Relaxed surfaces of SrRe2Mo4Se8 (P-1)

Miller indices refer to the conventional cell with roughly a = 6.8 Å, b = 6.8 Å, c = 6.8 Å, alpha = 89.5°, beta = 89.5°, gamma = 89.5°. A slab's termination, or an adsorbate's site, needn't be the most stable one. Unless it was free, the lattice is the bulk crystal's, which may come from another functional.

A (01-1) slab (12 Mo, 6 Re, 24 Se and 3 Sr atoms), relaxed in r2SCAN:
45
Lattice="6.8781 0 0 -0.1194 9.7372 0 0 0 31.0665" pbc="T T F"
Se 2.576 5.506 7.692
Se 5.973 5.277 8.913
Mo 3.833 3.882 9.181
Se 1.688 2.489 9.357
Mo 3.791 6.368 9.764
Re 1.59 4.956 9.959
Se 1.616 7.414 10.452
Se 5.091 2.297 10.662
Sr 0.157 0.108 11.019
Re 5.099 4.733 11.322
Mo 2.901 3.258 11.525
Se 5.014 7.282 11.845
Mo 2.797 5.862 12.13
Se 0.697 4.358 12.358
Se 2.665 0.719 12.568
Se 4.19 4.214 13.646
Se 6.105 0.579 13.896
Mo 3.903 8.788 14.007
Se 1.698 7.356 14.218
Mo 3.872 1.638 14.706
Re 1.724 0.105 14.844
Se 1.666 2.495 15.521
Sr -0.041 4.87 15.533
Se 5.129 7.245 15.545
Re 5.071 9.634 16.222
Mo 2.924 8.102 16.36
Se 5.098 2.384 16.849
Mo 2.893 0.951 17.06
Se 0.691 9.161 17.17
Se 2.606 5.525 17.42
Se 4.131 9.021 18.499
Se 6.099 5.382 18.709
Mo 3.998 3.877 18.936
Se 1.782 2.458 19.221
Mo 3.894 6.482 19.542
Re 1.696 5.007 19.745
Sr 6.638 9.632 20.048
Se 1.704 7.442 20.405
Se 5.179 2.326 20.614
Re 5.206 4.784 21.107
Mo 3.004 3.372 21.302
Se 5.107 7.251 21.709
Mo 2.963 5.857 21.885
Se 0.823 4.463 22.154
Se 4.219 4.234 23.374

A (001) slab (16 Mo, 8 Re, 32 Se and 4 Sr atoms), relaxed in r2SCAN:
60
Lattice="6.8781 0 0 0.156 13.7328 0 0 0 29.1363" pbc="T T F"
Sr 0.511 13.586 8.374
Se 1.92 4.066 8.522
Se 1.861 10.837 8.495
Se 5.234 11.879 9.195
Se 5.292 5.204 9.327
Mo 4.045 3.03 9.447
Mo 3.983 9.726 9.44
Se 2.799 0.777 9.522
Se 2.589 7.599 9.549
Se 6.167 1.862 10.316
Se 6.108 8.609 10.304
Mo 3.074 5.123 10.572
Mo 3.086 11.916 10.551
Re 1.78 2.825 10.728
Re 1.718 9.648 10.754
Re 5.248 3.983 11.537
Re 5.248 10.748 11.482
Mo 3.952 1.65 11.704
Mo 3.909 8.46 11.695
Se 0.852 4.953 11.915
Se 0.862 11.834 11.904
Se 4.394 12.816 12.688
Se 4.314 5.984 12.773
Se 1.742 1.577 12.877
Mo 2.94 3.78 12.893
Se 1.727 8.46 12.925
Mo 2.963 10.637 12.874
Se 5.154 2.633 13.744
Se 5.169 9.461 13.71
Sr 6.849 0.015 14.574
Sr 6.902 6.779 14.563
Se 1.719 4.161 15.392
Se 1.86 11.066 15.427
Mo 3.933 3.015 16.244
Se 5.302 12.068 16.211
Se 5.131 5.218 16.259
Mo 4.066 9.89 16.262
Se 2.559 0.811 16.363
Se 2.635 7.711 16.448
Se 6.021 1.841 17.222
Se 6.167 8.694 17.232
Mo 2.921 5.145 17.432
Mo 3.12 12.067 17.441
Re 1.625 2.811 17.599
Re 1.781 9.779 17.655
Re 5.093 3.969 18.408
Re 5.312 10.88 18.382
Mo 3.799 1.671 18.565
Mo 3.943 8.612 18.585
Se 0.706 4.933 18.82
Se 0.921 11.919 18.833
Se 4.075 6.017 19.614
Se 4.44 12.928 19.587
Mo 2.829 3.765 19.689
Mo 3.046 10.801 19.696
Se 1.581 1.59 19.809
Se 1.796 8.648 19.941
Se 4.953 2.728 20.614
Se 5.168 9.691 20.641
Sr 6.518 6.941 20.762

A (010) slab (16 Mo, 8 Re, 32 Se and 4 Sr atoms), relaxed in r2SCAN:
60
Lattice="6.8781 0 0 -0.0828 13.7365 0 0 0 29.1326" pbc="T T F"
Se 2.872 2.062 8.374
Se 2.863 8.496 8.63
Sr 0.47 0.386 8.749
Se 1.812 11.701 9.002
Se 1.752 5.319 9.293
Mo 4.004 10.61 9.429
Mo 3.941 4.105 9.466
Se 6.158 2.864 9.551
Se 6.195 9.315 9.675
Se 5.067 12.829 10.228
Se 5.185 6.062 10.424
Re 1.793 3.122 10.506
Re 1.806 9.747 10.558
Mo 4.062 1.754 10.677
Mo 4.092 8.461 10.877
Mo 2.912 11.979 11.387
Mo 2.942 5.24 11.542
Se 1.834 0.83 11.747
Re 5.231 3.888 11.739
Re 5.235 10.696 11.704
Se 1.832 7.686 12.034
Se 0.831 11.116 12.608
Se 0.841 4.241 12.676
Mo 3.05 2.885 12.836
Se 5.255 1.687 12.882
Mo 3.047 9.773 12.912
Se 5.275 8.642 13.083
Se 4.245 11.983 13.662
Se 4.29 5.039 13.791
Sr -0.003 13.718 14.514
Sr 0.034 6.815 14.618
Se 2.702 1.758 15.341
Se 2.664 8.55 15.471
Se 1.634 11.891 16.05
Mo 3.862 10.76 16.221
Mo 3.943 3.911 16.297
Se 1.738 5.11 16.25
Se 6.152 2.556 16.457
Se 6.079 9.417 16.525
Se 5.078 12.847 17.099
Re 1.761 2.908 17.393
Se 5.159 5.967 17.386
Re 1.674 9.837 17.428
Mo 4.051 1.556 17.591
Mo 3.998 8.554 17.746
Mo 2.818 12.072 18.256
Mo 2.931 5.042 18.455
Re 5.199 3.674 18.627
Re 5.104 10.786 18.575
Se 1.807 0.734 18.709
Se 1.843 7.704 18.904
Se 0.715 11.218 19.457
Se 0.834 3.932 19.582
Mo 3.052 2.691 19.666
Mo 2.906 9.923 19.704
Se 5.24 1.478 19.839
Se 5.098 8.832 20.13
Sr 6.522 6.411 20.384
Se 4.047 12.037 20.503
Se 4.121 4.734 20.759

A (100) slab (16 Mo, 8 Re, 32 Se and 4 Sr atoms), relaxed in r2SCAN:
60
Lattice="6.8668 0 0 0.0727 13.7365 0 0 0 29.1551" pbc="T T F"
Se 1.86 10.819 8.439
Sr 0.424 13.528 8.375
Se 1.998 4.061 8.462
Se 5.145 11.788 9.134
Se 5.274 5.115 9.274
Se 2.794 0.775 9.49
Re 4.019 2.989 9.478
Se 2.522 7.592 9.538
Re 3.885 9.694 9.474
Se 6.077 1.785 10.317
Se 5.943 8.528 10.303
Mo 3.023 11.916 10.53
Mo 3.075 5.121 10.552
Mo 1.731 2.846 10.71
Mo 1.606 9.667 10.746
Mo 5.153 10.723 11.502
Mo 5.215 3.958 11.559
Mo 3.865 1.636 11.73
Mo 3.762 8.45 11.73
Se 0.861 5.024 11.926
Se 0.816 11.902 11.926
Se 4.26 12.811 12.704
Se 4.223 5.978 12.793
Se 1.664 1.644 12.914
Re 2.881 3.806 12.881
Re 2.853 10.669 12.865
Se 1.592 8.539 12.979
Se 4.999 2.616 13.818
Se 4.966 9.446 13.784
Sr 6.787 0.036 14.592
Sr 6.827 6.75 14.563
Se 1.748 4.171 15.337
Se 1.854 11.077 15.371
Se 5.083 5.142 16.241
Se 5.228 11.983 16.176
Re 3.866 2.98 16.275
Re 3.967 9.853 16.29
Se 2.524 0.808 16.362
Se 2.56 7.711 16.451
Se 5.886 1.762 17.229
Se 6.004 8.621 17.229
Mo 2.882 5.15 17.425
Mo 3.058 12.073 17.425
Mo 1.532 2.828 17.596
Mo 1.667 9.799 17.653
Mo 5.016 3.94 18.445
Mo 5.213 10.855 18.409
Mo 3.672 1.665 18.603
Mo 3.796 8.607 18.625
Se 0.67 5.001 18.838
Se 0.877 11.995 18.852
Se 4.298 12.931 19.617
Re 2.728 3.797 19.678
Se 3.953 6.012 19.665
Re 2.934 10.828 19.681
Se 1.473 1.671 19.881
Se 1.675 8.735 20.022
Se 4.749 2.725 20.693
Se 4.96 9.704 20.717
Sr 6.396 6.995 20.78

A (1-10) slab (12 Mo, 6 Re, 24 Se and 3 Sr atoms), relaxed in r2SCAN:
45
Lattice="6.8684 0 0 -0.0778 9.7739 0 0 0 31.0134" pbc="T T F"
Se 2.636 5.681 7.708
Se 5.938 5.399 8.853
Mo 3.835 3.96 9.133
Se 1.716 2.518 9.348
Re 3.815 6.412 9.805
Mo 1.605 5.02 9.969
Se 5.047 2.282 10.541
Se 1.707 7.492 10.539
Sr 0.165 0.156 10.974
Mo 5.139 4.725 11.284
Re 2.933 3.268 11.477
Se 5.037 7.321 11.831
Mo 2.843 5.847 12.161
Se 0.782 4.304 12.39
Se 2.659 0.812 12.557
Se 4.191 4.115 13.615
Se 6.025 0.644 13.814
Mo 3.905 8.85 13.952
Se 1.733 7.36 14.214
Re 3.842 1.637 14.704
Mo 1.689 0.118 14.844
Se 5.099 7.237 15.445
Sr -0.036 4.879 15.507
Se 1.697 2.522 15.569
Mo 5.106 9.64 16.169
Re 2.954 8.121 16.31
Se 5.063 2.398 16.8
Mo 2.891 0.908 17.061
Se 0.771 9.114 17.199
Se 2.605 5.643 17.398
Se 4.137 8.946 18.456
Se 6.014 5.454 18.623
Mo 3.953 3.911 18.853
Se 1.759 2.437 19.182
Re 3.863 6.49 19.537
Mo 1.656 5.033 19.73
Sr 6.631 9.602 20.04
Se 5.089 2.266 20.475
Se 1.749 7.476 20.473
Mo 5.19 4.738 21.045
Re 2.98 3.347 21.208
Se 5.079 7.24 21.665
Mo 2.961 5.798 21.881
Se 0.857 4.359 22.161
Se 4.16 4.077 23.305

A (101) slab (12 Mo, 6 Re, 24 Se and 3 Sr atoms), relaxed in r2SCAN:
45
Lattice="6.8668 0 0 -0.0418 9.6908 0 0 0 30.0812" pbc="T T F"
Se 1.827 0.048 7.609
Se 5.095 1.346 7.814
Mo 3.943 8.87 8.616
Re 3.06 1.443 9.28
Se 2.828 6.684 9.448
Se 6.136 7.921 9.604
Mo 1.79 8.987 10.061
Sr 6.747 4.915 10.194
Mo 5.332 0.665 10.282
Se 0.98 1.753 10.688
Se 4.348 3.003 10.833
Re 4.072 8.151 11.142
Mo 3.163 0.833 11.831
Se 1.719 4.859 12.533
Se 5.103 6.132 12.614
Se 1.932 8.374 12.605
Se 5.302 9.652 12.685
Mo 3.911 3.985 13.411
Re 2.961 6.352 14.097
Se 2.737 1.838 14.382
Se 6.118 3.09 14.467
Mo 1.779 4.153 14.953
Sr 0.073 9.677 15.041
Mo 5.275 5.511 15.128
Se 0.936 6.574 15.614
Se 4.317 7.827 15.699
Re 4.093 3.312 15.984
Mo 3.143 5.679 16.67
Se 1.752 0.013 17.396
Se 5.121 1.291 17.476
Se 1.95 3.532 17.468
Se 5.335 4.805 17.549
Mo 3.891 8.831 18.251
Re 2.982 1.513 18.939
Se 2.706 6.661 19.249
Se 6.074 7.911 19.394
Mo 1.722 8.999 19.799
Sr 0.307 4.749 19.887
Mo 5.264 0.677 20.02
Se 0.918 1.743 20.478
Se 4.226 2.98 20.633
Re 3.994 8.221 20.802
Mo 3.111 0.794 21.465
Se 1.959 8.318 22.267
Se 5.227 9.617 22.472

A (011) slab (12 Mo, 6 Re, 24 Se and 3 Sr atoms), relaxed in r2SCAN:
45
Lattice="6.8781 0 0 0.0366 9.6865 0 0 0 30.1202" pbc="T T F"
Se 1.9 9.621 7.609
Se 5.214 1.292 7.866
Mo 4.07 8.851 8.655
Mo 3.082 1.441 9.246
Se 2.874 6.694 9.475
Se 6.283 7.977 9.668
Re 1.89 8.988 10.06
Re 5.336 0.678 10.327
Sr 6.775 4.953 10.252
Se 0.938 1.703 10.654
Se 4.409 2.995 10.858
Mo 4.15 8.174 11.2
Mo 3.129 0.859 11.822
Se 1.801 4.799 12.529
Se 1.923 8.427 12.576
Se 5.322 0.064 12.728
Se 5.247 6.116 12.697
Mo 4.004 3.988 13.443
Mo 3.024 6.354 14.091
Se 2.741 1.862 14.376
Se 6.221 3.159 14.523
Re 1.834 4.162 14.941
Sr 0.156 9.684 15.06
Re 5.32 5.519 15.18
Se 0.932 6.523 15.597
Se 4.412 7.819 15.744
Mo 4.129 3.327 16.029
Mo 3.149 5.693 16.677
Se 1.907 3.565 17.424
Se 1.832 9.617 17.393
Se 5.231 1.254 17.544
Se 5.353 4.882 17.591
Mo 4.024 8.822 18.298
Mo 3.004 1.508 18.92
Se 2.744 6.686 19.262
Se 6.216 7.978 19.466
Re 1.817 9.004 19.794
Sr 0.378 4.728 19.868
Re 5.263 0.693 20.061
Se 0.871 1.705 20.453
Se 4.28 2.987 20.645
Mo 4.071 8.24 20.874
Mo 3.083 0.83 21.466
Se 1.939 8.389 22.254
Se 5.253 0.06 22.511

A (10-1) slab (12 Mo, 6 Re, 24 Se and 3 Sr atoms), relaxed in r2SCAN:
45
Lattice="6.8668 0 0 0.1144 9.7488 0 0 0 31.097" pbc="T T F"
Se 4.257 5.506 7.702
Se 0.96 5.329 8.878
Re 3.033 3.93 9.204
Se 5.089 2.46 9.328
Mo 3.119 6.4 9.803
Mo 5.293 4.937 9.981
Se 1.765 2.316 10.584
Se 5.291 7.4 10.576
Sr 6.699 0.148 10.995
Mo 1.767 4.765 11.34
Mo 3.934 3.245 11.534
Se 1.954 7.349 11.908
Re 4.086 5.838 12.17
Se 6.122 4.326 12.435
Se 4.209 0.703 12.57
Se 2.728 4.236 13.677
Se 0.86 0.628 13.849
Re 2.99 8.837 14.013
Se 5.102 7.317 14.199
Mo 3.086 1.658 14.729
Mo 5.195 0.08 14.862
Sr 0.078 4.881 15.548
Se 1.741 7.288 15.484
Se 5.282 2.474 15.613
Mo 1.828 9.682 16.235
Mo 3.937 8.104 16.368
Se 1.921 2.445 16.898
Re 4.033 0.925 17.084
Se 6.163 9.134 17.248
Se 4.295 5.526 17.42
Se 2.814 9.059 18.527
Se 0.901 5.436 18.662
Re 2.937 3.924 18.927
Se 5.07 2.413 19.189
Mo 3.089 6.517 19.563
Mo 5.256 4.997 19.757
Sr 0.324 9.614 20.102
Se 1.732 2.362 20.521
Se 5.258 7.446 20.513
Mo 1.73 4.825 21.116
Mo 3.904 3.362 21.294
Se 1.934 7.302 21.769
Re 3.99 5.832 21.893
Se 6.063 4.433 22.219
Se 2.766 4.256 23.395
